Relaxed surfaces of MnNi2 (I41/amd)

Miller indices refer to the conventional cell with roughly a = 3.6 Å, c = 21.9 Å. A slab's termination, or an adsorbate's site, needn't be the most stable one. Unless it was free, the lattice is the bulk crystal's, which may come from another functional.

A (001) slab (4 Mn and 8 Ni atoms, net moment 18.9 μB), relaxed in RPBE:
12
Lattice="3.6043 0 0 0 3.6043 0 0 0 23.5145" pbc="T T F"
Mn 1.802 0.901 7.12
Ni 0 2.703 7.279
Ni 0 0.901 8.972
Ni 1.802 2.703 8.978
Mn 1.802 0.901 10.746
Ni 0 2.703 10.818
Ni 1.802 2.703 12.697
Mn 0 0.901 12.768
Ni 1.802 0.901 14.543
Ni 0 2.703 14.536
Ni 1.802 2.703 16.236
Mn 0 0.901 16.394

A (001) slab with N added as an adsorbate (16 Mn, 1 N and 32 Ni atoms, net moment 73.7 μB), relaxed in RPBE with the first 24 atoms held:
49
Lattice="7.2087 0 0 0 7.2087 0 0 0 23.5145" pbc="T T F"
Mn 1.802 0.901 5.87
Mn 5.407 0.901 5.87
Mn 1.802 4.505 5.87
Mn 5.407 4.505 5.87
Ni 0 2.703 6.029
Ni 3.604 2.703 6.029
Ni 0 6.308 6.029
Ni 3.604 6.308 6.029
Ni 0 0.901 7.722
Ni 3.604 0.901 7.722
Ni 1.802 2.703 7.728
Ni 5.407 2.703 7.728
Ni 0 4.505 7.722
Ni 3.604 4.505 7.722
Ni 1.802 6.308 7.728
Ni 5.407 6.308 7.728
Mn 1.802 0.901 9.496
Mn 5.407 0.901 9.496
Mn 1.802 4.505 9.496
Mn 5.407 4.505 9.496
Ni 0 2.703 9.568
Ni 3.604 2.703 9.568
Ni 0 6.308 9.568
Ni 3.604 6.308 9.568
Ni 5.407 2.704 11.444
Ni 5.407 6.307 11.444
Mn 3.608 0.901 11.517
Mn 7.205 0.901 11.517
Ni 1.802 2.702 11.456
Mn 0.004 4.505 11.511
Mn 3.6 4.505 11.511
Ni 1.802 6.308 11.456
Ni 1.802 0.901 13.27
Ni 5.407 0.901 13.291
Ni 3.612 2.718 13.277
Ni 7.201 2.718 13.277
Ni 1.802 4.505 13.33
Ni 5.407 4.505 13.287
Ni 3.612 6.293 13.277
Ni 7.201 6.293 13.277
Ni 1.802 2.687 15.013
Ni 5.407 2.719 14.983
Ni 1.802 6.324 15.013
Ni 5.407 6.292 14.983
Mn 3.697 0.901 15.168
Mn 7.116 0.901 15.168
Mn 0.017 4.505 15.154
Mn 3.588 4.505 15.154
N 1.802 0.901 15.523

A (001) slab (16 Mn and 32 Ni atoms, net moment 75.6 μB), relaxed in RPBE with the first 24 atoms held:
48
Lattice="7.2087 0 0 0 7.2087 0 0 0 23.5145" pbc="T T F"
Mn 1.802 0.901 5.87
Mn 5.407 0.901 5.87
Mn 1.802 4.505 5.87
Mn 5.407 4.505 5.87
Ni 0 2.703 6.029
Ni 3.604 2.703 6.029
Ni 0 6.308 6.029
Ni 3.604 6.308 6.029
Ni 0 0.901 7.722
Ni 3.604 0.901 7.722
Ni 1.802 2.703 7.728
Ni 5.407 2.703 7.728
Ni 0 4.505 7.722
Ni 3.604 4.505 7.722
Ni 1.802 6.308 7.728
Ni 5.407 6.308 7.728
Mn 1.802 0.901 9.496
Mn 5.407 0.901 9.496
Mn 1.802 4.505 9.496
Mn 5.407 4.505 9.496
Ni 0 2.703 9.568
Ni 3.604 2.703 9.568
Ni 0 6.308 9.568
Ni 3.604 6.308 9.568
Ni 1.802 2.704 11.447
Ni 5.407 2.703 11.446
Ni 1.802 6.307 11.447
Ni 5.407 6.308 11.446
Mn 0 0.901 11.517
Mn 3.604 0.901 11.517
Mn 0 4.505 11.517
Mn 3.604 4.505 11.517
Ni 1.802 0.901 13.288
Ni 5.407 0.901 13.292
Ni 0 2.703 13.285
Ni 3.605 2.703 13.285
Ni 1.802 4.505 13.292
Ni 5.407 4.505 13.289
Ni 0 6.307 13.285
Ni 3.605 6.307 13.285
Ni 1.802 2.697 14.982
Ni 5.407 2.709 14.982
Ni 1.802 6.314 14.982
Ni 5.407 6.301 14.982
Mn 3.612 0.901 15.14
Mn 7.202 0.901 15.14
Mn 0.006 4.505 15.14
Mn 3.598 4.505 15.14
